Relaxed structures from a DFT study of Y on In's site at the coherent twin boundary on (111) in InAs (F-43m)

They can include metastable forms and reference structures, such as a clean host or a free molecule. Learned potentials proposed many of the starting structures, and made any amorphous part.

A guest at one site (As120In119Y), relaxed in r2SCAN:
240
Lattice="12.9594 -7.4821 0 0 14.9643 0 0 0 35.287" pbc="T T T"
As 6.476 -3.737 2.632
As 10.779 -3.728 2.606
As 0.004 0.002 2.635
As 4.317 0.002 2.635
As 8.635 0.002 2.632
As 2.16 3.738 2.635
As 10.804 3.745 2.632
As 6.502 3.754 2.606
As 0.002 7.477 2.632
As 4.319 7.477 2.632
As 8.645 7.484 2.632
As 2.161 11.199 2.606
In 8.635 -4.986 3.51
In 12.931 -4.971 3.488
In 6.476 -1.244 3.52
In 10.797 -1.243 3.51
In 4.35 2.512 3.487
In 8.646 2.496 3.51
In 2.161 6.231 3.52
In 6.484 6.239 3.51
In 10.804 6.238 3.52
In -0.001 9.972 3.51
In 4.322 9.971 3.51
In 2.161 13.683 3.488
As 12.871 -4.936 6.121
As 4.41 2.546 6.121
As 2.161 13.615 6.121
As 6.471 -1.242 6.166
As 10.776 -1.228 6.154
As 8.667 2.506 6.154
As 12.957 2.465 6.155
As 2.161 6.225 6.166
As 10.809 6.24 6.166
As 6.504 6.253 6.154
As 4.324 9.947 6.154
As 8.614 9.988 6.155
In 8.631 -2.488 7.05
In 12.927 -2.468 7.042
In 6.519 1.263 7.042
In 12.955 4.948 7.042
In 4.354 5.014 7.042
In 8.65 4.994 7.05
In 2.161 8.719 7.05
In 10.762 8.745 7.042
In 4.326 12.429 7.042
Y 2.161 1.248 7.066
In 10.8 1.248 7.056
In 6.481 8.729 7.056
As 10.801 -6.231 9.701
As 8.639 -2.494 9.704
As 12.957 -2.497 9.701
As 10.8 1.247 9.708
As 6.479 1.251 9.701
As 4.323 4.985 9.701
As 8.641 4.988 9.704
As 2.16 8.728 9.704
As 6.48 8.729 9.708
As 0.005 12.469 9.701
As 4.316 12.469 9.701
As 2.16 1.247 9.825
In 8.641 -4.988 10.586
In 12.944 -4.979 10.629
In 6.477 -1.246 10.579
In 10.8 -1.249 10.586
In 4.335 2.503 10.629
In 8.638 2.494 10.586
In 2.16 6.232 10.579
In 6.479 6.234 10.586
In 10.802 6.236 10.579
In 0.001 9.977 10.586
In 4.319 9.977 10.586
In 2.16 13.699 10.629
As 8.638 -4.986 13.231
As 6.479 -1.246 13.225
As 10.797 -1.246 13.231
As 8.642 2.497 13.231
As 2.16 6.233 13.225
As 6.484 6.236 13.232
As 10.801 6.236 13.225
As 0.001 9.973 13.231
As 4.319 9.973 13.231
As 12.945 -4.98 13.265
As 4.335 2.502 13.265
As 2.16 13.7 13.265
In 6.476 -3.74 14.11
In 10.785 -3.733 14.13
In 4.323 -0.002 14.118
In 8.637 0.002 14.11
In 2.16 3.744 14.118
In 6.494 3.749 14.13
In 10.803 3.742 14.11
In 0 7.478 14.11
In 4.32 7.478 14.11
In 8.643 7.484 14.11
In 12.957 7.48 14.118
In 2.16 11.207 14.13
As 6.479 -3.741 16.755
As 10.794 -3.738 16.771
As 4.321 -0.001 16.762
As 8.639 0 16.755
As 2.16 3.742 16.762
As 6.486 3.744 16.771
As 10.801 3.741 16.756
As 0 7.481 16.756
As 4.32 7.481 16.756
As 8.641 7.483 16.756
As 2.16 11.216 16.771
As -0.001 14.963 16.762
In 10.798 -6.236 17.641
In 4.32 -2.496 17.641
In 8.633 -2.491 17.643
In 2.16 1.247 17.639
In 6.481 1.247 17.641
In 10.799 1.247 17.635
In -0.001 4.989 17.641
In 4.32 4.989 17.641
In 8.645 4.991 17.644
In 2.16 8.722 17.644
In 6.479 8.729 17.635
In -0.001 12.469 17.641
As 10.799 -6.236 20.285
As 4.32 -2.495 20.285
As 8.637 -2.493 20.287
As 2.16 1.247 20.283
As 6.48 1.247 20.285
As 10.799 1.247 20.281
As 0 4.988 20.285
As 4.32 4.988 20.285
As 8.642 4.989 20.287
As 2.16 8.726 20.287
As 6.479 8.729 20.281
As -0.001 12.469 20.285
In 8.638 -4.988 21.163
In 2.159 -1.248 21.163
In 6.478 -1.247 21.167
In 10.798 -1.247 21.163
In -0.001 2.494 21.163
In 4.319 2.494 21.163
In 8.64 2.494 21.163
In 2.159 6.233 21.167
In 6.48 6.235 21.163
In 10.801 6.235 21.167
In -0.001 9.975 21.163
In 4.319 9.975 21.163
As 8.639 -4.988 23.806
As 2.16 -1.248 23.806
As 6.479 -1.247 23.809
As 10.799 -1.247 23.806
As -0.001 2.494 23.806
As 4.32 2.494 23.806
As 8.64 2.494 23.806
As 2.16 6.234 23.809
As 6.48 6.235 23.806
As 10.8 6.235 23.809
As 0 9.975 23.806
As 4.319 9.975 23.806
In 10.798 -3.742 24.692
In 0 0 24.691
In 4.318 0 24.691
In 8.639 0 24.692
In 12.958 -0.001 24.692
In 2.159 3.739 24.691
In 6.479 3.741 24.692
In 10.799 3.74 24.692
In 4.32 7.482 24.692
In 8.638 7.482 24.692
In 2.159 11.222 24.692
In 6.479 11.222 24.692
As 6.48 -3.742 27.344
As 10.8 -3.741 27.345
As 0.001 0.001 27.344
As 4.319 0.001 27.344
As 8.64 0 27.344
As 2.16 3.74 27.344
As 6.48 3.741 27.345
As 10.799 3.74 27.345
As 0 7.482 27.345
As 4.32 7.482 27.344
As 8.639 7.482 27.344
As 2.16 11.223 27.345
In 8.64 -4.988 28.224
In 2.16 -1.247 28.224
In 6.479 -1.246 28.22
In 10.8 -1.247 28.224
In 0.001 2.494 28.224
In 4.32 2.494 28.224
In 8.64 2.494 28.224
In 2.16 6.234 28.22
In 6.48 6.235 28.224
In 10.801 6.236 28.22
In 0 9.976 28.224
In 4.32 9.976 28.224
As 8.639 -4.988 30.868
As 2.16 -1.246 30.868
As 6.478 -1.246 30.862
As 10.799 -1.247 30.868
As 0.001 2.494 30.868
As 4.319 2.494 30.868
As 8.64 2.494 30.868
As 2.16 6.232 30.862
As 6.48 6.235 30.868
As 10.802 6.236 30.862
As 0 9.976 30.868
As 4.32 9.976 30.868
In 10.8 -6.235 31.746
In 4.32 -2.493 31.746
In 8.636 -2.492 31.742
In 2.16 1.247 31.75
In 6.48 1.247 31.746
In 10.8 1.247 31.749
In 0.001 4.988 31.746
In 4.32 4.988 31.746
In 8.644 4.99 31.742
In 2.16 8.725 31.742
In 6.48 8.729 31.749
In 0 12.471 31.746
As 10.801 -6.235 34.39
As 4.319 -2.493 34.39
As 8.631 -2.489 34.384
As 2.16 1.247 34.395
As 6.478 1.247 34.39
As 10.8 1.247 34.395
As 0.001 4.987 34.39
As 4.319 4.987 34.39
As 8.649 4.994 34.384
As 2.16 8.719 34.384
As 6.48 8.729 34.395
As 0.001 12.472 34.39
In 6.477 -3.74 35.273
In 10.791 -3.735 35.253
In 0.001 0.001 35.277
In 4.32 0 35.277
In 8.638 0.003 35.273
In 2.161 3.741 35.277
In 6.49 3.747 35.253
In 10.804 3.742 35.273
In 0 7.479 35.273
In 4.322 7.479 35.273
In 8.643 7.485 35.273
In 2.161 11.213 35.253

A guest at one site (As120In119Y), relaxed in r2SCAN:
240
Lattice="12.9594 -7.4821 0 0 14.9643 0 0 0 35.287" pbc="T T T"
As 10.796 -3.738 2.627
As 0.001 0 2.632
As 4.32 0.006 2.64
As 8.639 0 2.632
As 12.955 0.002 2.627
As 2.166 3.738 2.64
As 6.474 3.738 2.64
As 10.804 3.744 2.627
As 4.32 7.481 2.632
As 8.645 7.484 2.627
As 2.161 11.218 2.627
As 6.479 11.218 2.627
In 8.64 -4.988 3.51
In 12.955 -4.984 3.503
In 6.479 -1.253 3.503
In 10.799 -1.246 3.513
In 8.645 2.498 3.503
In 2.155 6.237 3.503
In 6.486 6.237 3.503
In 10.801 6.236 3.513
In 0.001 9.976 3.51
In 4.32 9.975 3.513
In 2.162 13.711 3.503
In 4.32 2.494 3.551
As 12.946 -4.979 6.145
As 6.48 -1.264 6.145
As 8.654 2.503 6.145
As 2.146 6.243 6.145
As 6.495 6.243 6.144
As 2.161 13.701 6.145
As 8.64 -4.988 6.153
As 10.799 -1.246 6.158
As 4.32 2.494 6.204
As 10.801 6.236 6.158
As 0 9.976 6.153
As 4.32 9.975 6.158
In 10.797 -6.235 7.043
In 8.642 -2.497 7.043
In 2.123 1.226 7.023
In 6.518 1.226 7.023
In 10.804 1.248 7.043
In 4.321 5.032 7.022
In 2.159 8.733 7.043
In 6.483 8.732 7.043
In -0.001 12.467 7.043
In 12.957 -2.492 7.051
In 8.644 4.99 7.05
In 4.321 12.467 7.05
As 4.32 -2.486 9.705
As 8.665 -2.515 9.697
As 2.045 1.18 9.66
As 6.595 1.18 9.66
As 10.83 1.236 9.697
As 0.008 4.984 9.705
As 8.633 4.984 9.705
As 12.935 4.967 9.697
As 4.32 5.121 9.66
As 10.77 8.718 9.697
As 2.154 8.761 9.697
As 6.486 8.761 9.697
Y 4.32 2.494 10.515
In 8.64 -4.988 10.596
In 12.913 -4.999 10.582
In 6.512 -1.282 10.582
In 10.807 -1.252 10.585
In 8.686 2.483 10.582
In 10.792 6.23 10.585
In 2.146 6.281 10.582
In 6.494 6.28 10.582
In 0 9.977 10.596
In 4.32 9.985 10.585
In 2.128 13.682 10.582
As 8.64 -4.988 13.238
As 2.162 -1.246 13.23
As 6.478 -1.246 13.23
As 10.801 -1.248 13.229
As 0.002 2.496 13.23
As 8.638 2.496 13.229
As 2.16 6.233 13.23
As 6.48 6.233 13.23
As 10.799 6.234 13.23
As 0 9.976 13.238
As 4.32 9.978 13.229
As 4.32 2.494 13.293
In 6.479 -3.739 14.113
In 10.802 -3.741 14.113
In 0 0 14.108
In 4.32 -0.003 14.139
In 8.64 0 14.108
In 2.157 3.742 14.139
In 6.482 3.742 14.14
In 10.797 3.741 14.113
In 0.002 7.48 14.113
In 4.32 7.482 14.108
In 8.638 7.48 14.113
In 2.161 11.225 14.113
As 10.798 -3.74 16.759
As 0 0 16.755
As 4.32 -0.012 16.778
As 8.64 0 16.755
As 12.957 0.001 16.759
As 2.15 3.747 16.778
As 6.49 3.747 16.779
As 10.801 3.743 16.759
As 4.32 7.482 16.755
As 8.642 7.483 16.759
As 2.161 11.221 16.759
As 6.479 11.221 16.759
In 10.801 -6.234 17.638
In 8.637 -2.493 17.638
In 2.158 1.246 17.64
In 6.481 1.246 17.64
In 10.798 1.248 17.638
In 4.32 4.99 17.64
In 2.159 8.727 17.638
In 6.48 8.727 17.638
In 0.002 12.471 17.638
In 12.949 -2.489 17.651
In 8.649 4.993 17.651
In 4.32 12.459 17.651
As 10.8 -6.235 20.284
As 8.639 -2.494 20.284
As 12.956 -2.492 20.293
As 2.159 1.246 20.285
As 6.48 1.246 20.285
As 10.799 1.247 20.284
As 4.32 4.989 20.285
As 8.643 4.99 20.293
As 2.16 8.728 20.284
As 6.479 8.728 20.284
As 0 12.47 20.284
As 4.32 12.466 20.293
In 8.639 -4.988 21.163
In 2.159 -1.248 21.166
In 6.48 -1.248 21.166
In 10.795 -1.245 21.168
In -0.001 2.493 21.166
In 4.319 2.494 21.163
In 8.639 2.493 21.166
In 2.159 6.235 21.166
In 6.479 6.235 21.166
In 10.802 6.237 21.168
In -0.001 9.976 21.163
In 4.319 9.972 21.168
As 8.639 -4.988 23.807
As 2.159 -1.247 23.809
As 6.479 -1.247 23.809
As 10.797 -1.247 23.811
As -0.001 2.493 23.809
As 4.319 2.494 23.807
As 8.639 2.493 23.809
As 2.16 6.235 23.809
As 6.479 6.235 23.809
As 10.8 6.236 23.811
As -0.001 9.976 23.807
As 4.319 9.974 23.811
In 6.479 -3.742 24.694
In 10.798 -3.742 24.694
In 0 0 24.696
In 4.319 0 24.693
In 8.638 0 24.696
In 2.159 3.74 24.693
In 6.479 3.74 24.693
In 10.799 3.74 24.694
In -0.001 7.482 24.694
In 4.319 7.481 24.696
In 8.639 7.482 24.694
In 2.159 11.222 24.694
As 6.48 -3.741 27.347
As 10.799 -3.742 27.347
As 0 0 27.349
As 4.32 0 27.347
As 8.639 0 27.349
As 2.16 3.741 27.347
As 6.479 3.741 27.347
As 10.799 3.741 27.347
As 0 7.482 27.347
As 4.32 7.482 27.349
As 8.639 7.482 27.347
As 2.16 11.223 27.347
In 8.64 -4.988 28.226
In 2.161 -1.247 28.227
In 6.479 -1.247 28.227
In 10.8 -1.247 28.227
In 0.001 2.495 28.227
In 4.32 2.494 28.227
In 8.639 2.494 28.227
In 2.16 6.235 28.227
In 6.48 6.235 28.227
In 10.799 6.235 28.227
In 0 9.976 28.226
In 4.32 9.977 28.227
As 8.639 -4.988 30.87
As 2.16 -1.247 30.87
As 6.479 -1.247 30.87
As 10.801 -1.248 30.871
As 0 2.494 30.87
As 4.319 2.494 30.871
As 8.638 2.494 30.87
As 2.16 6.234 30.87
As 6.479 6.234 30.87
As 10.798 6.234 30.871
As 0 9.976 30.87
As 4.319 9.978 30.871
In 10.8 -6.235 31.748
In 8.639 -2.494 31.748
In 10.799 1.247 31.748
In 2.16 8.729 31.748
In 6.479 8.729 31.748
In 0 12.471 31.748
In 4.32 -2.492 31.752
In 2.16 1.247 31.751
In 6.479 1.247 31.751
In 0.001 4.987 31.752
In 4.32 4.988 31.751
In 8.638 4.987 31.752
As 10.801 -6.234 34.392
As 4.32 -2.491 34.397
As 8.638 -2.493 34.392
As 2.16 1.247 34.396
As 6.479 1.247 34.396
As 10.798 1.248 34.392
As 0.003 4.986 34.397
As 4.32 4.988 34.396
As 8.637 4.986 34.397
As 2.16 8.727 34.392
As 6.48 8.727 34.392
As 0.001 12.471 34.392
In 10.798 -3.739 35.27
In 0 0 35.274
In 4.32 0.004 35.281
In 8.64 0 35.274
In 12.958 0 35.27
In 2.163 3.739 35.281
In 6.477 3.739 35.281
In 10.801 3.743 35.27
In 4.32 7.483 35.274
In 8.642 7.483 35.27
In 2.161 11.221 35.27
In 6.479 11.221 35.27

A guest at one site (As120In119Y), relaxed in r2SCAN:
240
Lattice="12.9594 -7.4821 0 0 14.9643 0 0 0 35.287" pbc="T T T"
As 10.775 -3.73 2.631
As 4.32 -0.107 2.593
As 0.007 0.004 2.638
As 8.633 0.004 2.639
As 12.938 0.017 2.631
As 2.068 3.795 2.593
As 6.573 3.795 2.593
As 10.825 3.752 2.631
As 4.32 7.475 2.638
As 8.662 7.498 2.631
As 2.157 11.196 2.631
As 6.484 11.196 2.631
In 8.64 -4.988 3.523
In 12.923 -4.976 3.511
In 6.489 -1.285 3.511
In 10.792 -1.242 3.521
Y 4.32 2.495 3.522
In 8.677 2.506 3.511
In 10.808 6.24 3.521
In 2.132 6.262 3.511
In 6.509 6.262 3.511
In 0.001 9.977 3.523
In 4.321 9.967 3.521
In 2.152 13.68 3.511
As 8.641 -4.988 6.166
As 2.162 -1.243 6.162
As 6.479 -1.243 6.162
As 10.8 -1.246 6.166
As 0.004 2.494 6.162
As 8.637 2.494 6.162
As 2.163 6.233 6.162
As 6.479 6.233 6.162
As 10.801 6.236 6.166
As 0.001 9.977 6.166
As 4.321 9.976 6.166
As 4.321 2.495 6.283
In 10.804 -6.232 7.05
In 8.637 -2.492 7.05
In 10.798 1.25 7.05
In 2.16 8.726 7.05
In 6.482 8.726 7.05
In 0.005 12.472 7.05
In 4.321 -2.493 7.051
In 2.148 1.24 7.094
In 6.494 1.24 7.094
In 0.002 4.988 7.051
In 4.321 5.004 7.094
In 8.64 4.988 7.051
As 10.799 -6.236 9.705
As 4.32 -2.493 9.707
As 8.641 -2.495 9.705
As 2.147 1.24 9.739
As 6.493 1.24 9.739
As 10.801 1.247 9.705
As 0.001 4.988 9.707
As 4.32 5.003 9.739
As 8.64 4.988 9.707
As 2.16 8.731 9.705
As 6.481 8.731 9.705
As -0.001 12.469 9.705
In 8.64 -4.988 10.585
In 12.949 -4.984 10.599
In 6.482 -1.258 10.599
In 10.8 -1.247 10.585
In 4.32 2.494 10.58
In 8.651 2.498 10.599
In 2.151 6.243 10.599
In 6.488 6.243 10.599
In 10.8 6.235 10.585
In 0 9.976 10.585
In 4.32 9.976 10.585
In 2.158 13.706 10.599
As 8.64 -4.988 13.23
As 12.957 -4.986 13.24
As 6.48 -1.251 13.24
As 10.799 -1.246 13.23
As 4.32 2.494 13.228
As 8.643 2.496 13.24
As 2.157 6.237 13.24
As 6.484 6.237 13.24
As 10.801 6.236 13.23
As 0.001 9.976 13.23
As 4.32 9.975 13.23
As 2.161 13.713 13.24
In 10.796 -3.739 14.115
In 0 0 14.113
In 4.32 0.002 14.113
In 8.64 0 14.113
In 12.956 0.002 14.115
In 2.162 3.74 14.113
In 6.478 3.74 14.113
In 10.803 3.743 14.115
In 4.32 7.483 14.113
In 8.644 7.484 14.115
In 2.16 11.219 14.115
In 6.48 11.219 14.115
As 10.798 -3.74 16.759
As 0 0 16.757
As 4.32 0 16.757
As 8.64 0 16.757
As 2.16 3.741 16.757
As 6.48 3.741 16.757
As 10.801 3.742 16.759
As -0.001 7.483 16.759
As 4.32 7.482 16.757
As 8.641 7.483 16.759
As 2.16 11.221 16.759
As 6.48 11.221 16.759
In 10.8 -6.235 17.638
In 4.32 -2.495 17.636
In 8.638 -2.494 17.638
In 2.16 1.247 17.637
In 6.479 1.247 17.637
In 10.798 1.247 17.638
In 0 4.988 17.636
In 4.32 4.988 17.637
In 8.64 4.988 17.636
In 2.16 8.728 17.638
In 6.48 8.728 17.638
In 0.001 12.47 17.638
As 10.8 -6.235 20.282
As 4.32 -2.495 20.28
As 8.639 -2.494 20.282
As 2.16 1.247 20.281
As 6.48 1.247 20.281
As 10.799 1.247 20.282
As 0 4.988 20.28
As 4.32 4.988 20.281
As 8.64 4.988 20.28
As 2.16 8.728 20.282
As 6.48 8.728 20.282
As 0 12.47 20.282
In 8.639 -4.989 21.161
In 2.16 -1.248 21.16
In 6.478 -1.248 21.16
In 10.799 -1.248 21.161
In 0 2.494 21.16
In 4.319 2.494 21.16
In 8.639 2.494 21.16
In 2.159 6.234 21.16
In 6.48 6.234 21.16
In 10.799 6.234 21.161
In 0 9.976 21.161
In 4.319 9.976 21.161
As 8.639 -4.989 23.804
As 2.161 -1.248 23.803
As 6.478 -1.248 23.803
As 10.799 -1.248 23.804
As 0 2.495 23.803
As 4.319 2.494 23.803
As 8.639 2.495 23.803
As 2.159 6.234 23.803
As 6.48 6.234 23.803
As 10.799 6.235 23.804
As 0 9.976 23.804
As 4.319 9.976 23.804
In 6.479 -3.742 24.689
In 10.798 -3.742 24.689
In 0 0 24.685
In 4.319 0 24.689
In 8.638 0 24.685
In 2.16 3.74 24.689
In 6.478 3.74 24.689
In 10.799 3.74 24.689
In -0.001 7.482 24.689
In 4.319 7.48 24.685
In 8.639 7.482 24.689
In 2.159 11.222 24.689
As 6.48 -3.742 27.342
As 10.799 -3.741 27.342
As 0.002 0.001 27.337
As 4.32 0 27.342
As 8.637 0.001 27.337
As 2.16 3.741 27.342
As 6.479 3.741 27.342
As 10.8 3.741 27.342
As 0 7.482 27.342
As 4.32 7.479 27.337
As 8.64 7.482 27.342
As 2.16 11.223 27.342
In 8.64 -4.988 28.223
In 2.16 -1.246 28.22
In 6.48 -1.246 28.22
In 10.796 -1.245 28.216
In 0.001 2.494 28.22
In 4.32 2.494 28.224
In 8.64 2.494 28.22
In 2.161 6.235 28.22
In 6.479 6.235 28.22
In 10.804 6.237 28.216
In 0 9.976 28.223
In 4.32 9.972 28.216
As 8.639 -4.988 30.867
As 2.16 -1.246 30.863
As 6.479 -1.246 30.863
As 10.79 -1.242 30.858
As 0.001 2.494 30.863
As 4.32 2.494 30.868
As 8.638 2.494 30.863
As 2.16 6.234 30.863
As 6.479 6.234 30.863
As 10.809 6.24 30.858
As 0 9.976 30.867
As 4.32 9.965 30.858
In 10.802 -6.232 31.747
In 8.637 -2.494 31.747
In 12.95 -2.488 31.726
In 2.16 1.247 31.749
In 6.48 1.247 31.749
In 10.798 1.25 31.747
In 4.32 4.988 31.749
In 8.649 4.994 31.725
In 2.159 8.726 31.747
In 6.481 8.726 31.747
In 0.003 12.471 31.747
In 4.32 12.459 31.726
As 10.804 -6.233 34.392
As 8.636 -2.491 34.392
As 12.938 -2.481 34.365
As 2.163 1.249 34.394
As 6.477 1.249 34.394
As 10.795 1.249 34.392
As 4.32 4.985 34.394
As 8.661 5.001 34.365
As 2.161 8.725 34.392
As 6.479 8.725 34.392
As 4.32 12.445 34.365
As 0.004 12.473 34.392
In 4.32 -0.034 35.246
In 2.13 3.759 35.246
In 6.51 3.759 35.246
In 10.796 -3.739 35.271
In 0.004 0.002 35.278
In 8.637 0.002 35.279
In 12.956 0.004 35.271
In 10.804 3.743 35.271
In 4.32 7.479 35.279
In 8.643 7.486 35.271
In 2.159 11.219 35.272
In 6.481 11.219 35.272

A guest at one site (As120In119Y), relaxed in r2SCAN:
240
Lattice="12.9594 -7.4821 0 0 14.9643 0 0 0 35.287" pbc="T T T"
As 6.481 -3.741 2.633
As 10.801 -3.741 2.634
As 0.001 0 2.634
As 4.32 0 2.634
As 8.64 0 2.626
As 2.16 3.741 2.634
As 6.48 3.741 2.633
As 10.8 3.742 2.634
As 0.001 7.483 2.633
As 4.32 7.482 2.626
As 8.641 7.482 2.634
As 2.161 11.224 2.634
In 8.641 -4.988 3.513
In 2.16 -1.246 3.516
In 6.483 -1.246 3.508
In 10.799 -1.245 3.508
In 0.001 2.494 3.516
In 4.321 2.494 3.513
In 8.641 2.492 3.508
In 2.163 6.237 3.508
In 6.479 6.237 3.508
In 10.801 6.236 3.516
In 0.001 9.977 3.513
In 4.321 9.974 3.509
As 8.641 -4.988 6.157
As 2.161 -1.247 6.16
As 6.487 -1.245 6.151
As 10.796 -1.242 6.151
As 0.001 2.495 6.16
As 4.32 2.494 6.157
As 8.639 2.488 6.151
As 2.165 6.24 6.151
As 6.474 6.237 6.151
As 10.8 6.235 6.16
As 0.001 9.977 6.157
As 4.322 9.97 6.151
In 10.8 -6.234 7.048
In 4.329 -2.498 7.023
In 8.643 -2.495 7.043
In 2.162 1.248 7.048
In 6.479 1.246 7.043
In 10.801 1.25 7.043
In 0.001 4.998 7.023
In 4.319 4.988 7.043
In 8.632 4.984 7.023
In 2.161 8.732 7.043
In 6.483 8.729 7.043
In 0.001 12.47 7.047
As 10.803 -6.237 9.701
As 4.342 -2.507 9.672
As 8.644 -2.496 9.698
As 2.157 1.245 9.701
As 6.476 1.245 9.698
As 10.8 1.252 9.698
As 0 5.015 9.672
As 4.316 4.986 9.698
As 8.617 4.976 9.672
As 2.16 8.734 9.698
As 6.484 8.727 9.698
As 0 12.474 9.701
In 8.643 -4.99 10.583
In 2.19 -1.265 10.552
In 6.484 -1.248 10.577
In 10.798 -1.242 10.577
In 0 2.53 10.552
In 4.316 2.492 10.583
In 8.636 2.491 10.577
In 2.161 6.24 10.577
In 6.474 6.234 10.577
In 10.768 6.217 10.552
In 0 9.98 10.583
In 4.323 9.972 10.577
As 8.646 -4.992 13.229
As 2.253 -1.301 13.185
As 6.505 -1.258 13.222
As 10.795 -1.218 13.222
As 4.313 2.491 13.229
As 8.617 2.478 13.222
As 0 2.603 13.185
As 6.454 6.224 13.222
As 10.705 6.181 13.185
As 2.163 6.263 13.222
As 0 9.984 13.229
As 4.342 9.959 13.222
In 6.488 -3.746 14.111
In 10.79 -3.702 14.103
Y 0 0.001 14.11
In 4.357 -0.011 14.103
In 8.639 0.001 14.116
In 6.471 3.736 14.112
In 10.77 3.714 14.103
In 2.169 3.78 14.103
In 0 7.492 14.111
In 4.32 7.482 14.117
In 8.601 7.471 14.103
In 2.189 11.196 14.103
As 6.479 -3.741 16.757
As 10.799 -3.744 16.754
As 4.316 0.001 16.754
As 8.639 0 16.761
As 2.159 3.738 16.754
As 6.478 3.741 16.757
As 10.801 3.742 16.754
As -0.001 7.483 16.757
As 4.319 7.482 16.761
As 8.641 7.483 16.754
As 2.157 11.225 16.754
As -0.001 0 16.875
In 4.318 -2.494 17.635
In 8.641 -2.496 17.638
In 6.476 1.246 17.638
In 10.799 1.249 17.638
In -0.001 4.987 17.635
In 4.316 4.986 17.638
In 8.639 4.988 17.635
In 2.158 8.732 17.638
In 6.481 8.728 17.638
In 10.786 -6.228 17.681
In 2.171 1.254 17.681
In -0.001 12.456 17.681
As 10.784 -6.227 20.317
As 4.319 -2.495 20.282
As 8.636 -2.494 20.284
As 6.481 1.248 20.285
As 10.799 1.244 20.284
As 2.173 1.255 20.317
As -0.001 4.988 20.282
As 4.321 4.988 20.285
As 8.639 4.987 20.282
As 2.158 8.726 20.284
As 6.477 8.73 20.284
As -0.001 12.453 20.317
In 12.958 -4.985 21.17
In 10.797 -1.25 21.164
In 6.477 -1.246 21.164
In 4.332 2.501 21.182
In 8.641 2.494 21.164
In 12.958 2.477 21.182
In 2.16 6.232 21.164
In 6.48 6.237 21.164
In 10.795 6.233 21.17
In 4.316 9.976 21.164
In 8.624 9.984 21.182
In 2.162 13.715 21.17
As 8.633 -4.986 23.822
As 2.16 -1.248 23.813
As 6.478 -1.247 23.809
As 10.798 -1.249 23.809
As -0.001 2.494 23.813
As 4.324 2.496 23.822
As 8.639 2.493 23.809
As 2.159 6.234 23.809
As 6.479 6.235 23.809
As 10.797 6.234 23.813
As -0.001 9.969 23.822
As 4.318 9.975 23.809
In 10.798 -3.741 24.698
In 4.32 -0.001 24.698
In 8.638 -0.001 24.695
In 12.958 -0.007 24.701
In 2.159 3.741 24.698
In 6.483 3.743 24.701
In 10.797 3.739 24.698
In 4.318 7.481 24.695
In 8.637 7.481 24.698
In 12.958 7.481 24.696
In 2.159 11.221 24.698
In 6.473 11.225 24.701
As 0 -0.001 27.35
As 8.639 -0.001 27.349
As 4.319 7.482 27.349
As 6.477 -3.74 27.353
As 10.799 -3.741 27.351
As 4.32 -0.001 27.351
As 2.16 3.741 27.351
As 6.482 3.742 27.353
As 10.799 3.74 27.351
As 0 7.479 27.353
As 8.639 7.481 27.351
As 2.16 11.222 27.351
In 8.639 -4.988 28.228
In 2.16 -1.247 28.229
In 6.48 -1.246 28.231
In 10.798 -1.248 28.231
In 0 2.494 28.229
In 4.32 2.494 28.228
In 8.641 2.493 28.231
In 2.161 6.234 28.231
In 6.48 6.236 28.231
In 10.8 6.235 28.229
In 0 9.975 28.228
In 4.319 9.975 28.231
As 8.64 -4.989 30.871
As 2.16 -1.248 30.873
As 6.48 -1.247 30.874
As 10.799 -1.247 30.874
As 0 2.493 30.873
As 4.319 2.493 30.871
As 8.64 2.493 30.874
As 2.16 6.235 30.874
As 6.479 6.235 30.874
As 10.8 6.235 30.873
As 0 9.976 30.871
As 4.32 9.975 30.874
In 10.8 -6.235 31.752
In 4.32 -2.494 31.752
In 8.64 -2.495 31.752
In 2.16 1.247 31.752
In 6.479 1.247 31.752
In 10.801 1.247 31.752
In 0 4.988 31.752
In 4.32 4.987 31.752
In 8.64 4.988 31.752
In 2.159 8.729 31.752
In 6.481 8.729 31.752
In 0 12.47 31.752
As 10.8 -6.235 34.396
As 4.32 -2.494 34.397
As 8.64 -2.496 34.395
As 2.16 1.247 34.396
As 6.479 1.247 34.395
As 10.801 1.248 34.395
As 0 4.988 34.396
As 4.32 4.987 34.395
As 8.64 4.988 34.397
As 2.159 8.73 34.395
As 6.481 8.729 34.396
As 0 12.47 34.396
In 6.481 -3.741 35.276
In 10.801 -3.741 35.277
In 0.001 0 35.277
In 4.32 0 35.277
In 8.64 0 35.27
In 2.16 3.741 35.277
In 6.48 3.741 35.276
In 10.8 3.742 35.277
In 0.001 7.482 35.276
In 4.321 7.482 35.27
In 8.641 7.482 35.277
In 2.161 11.224 35.277
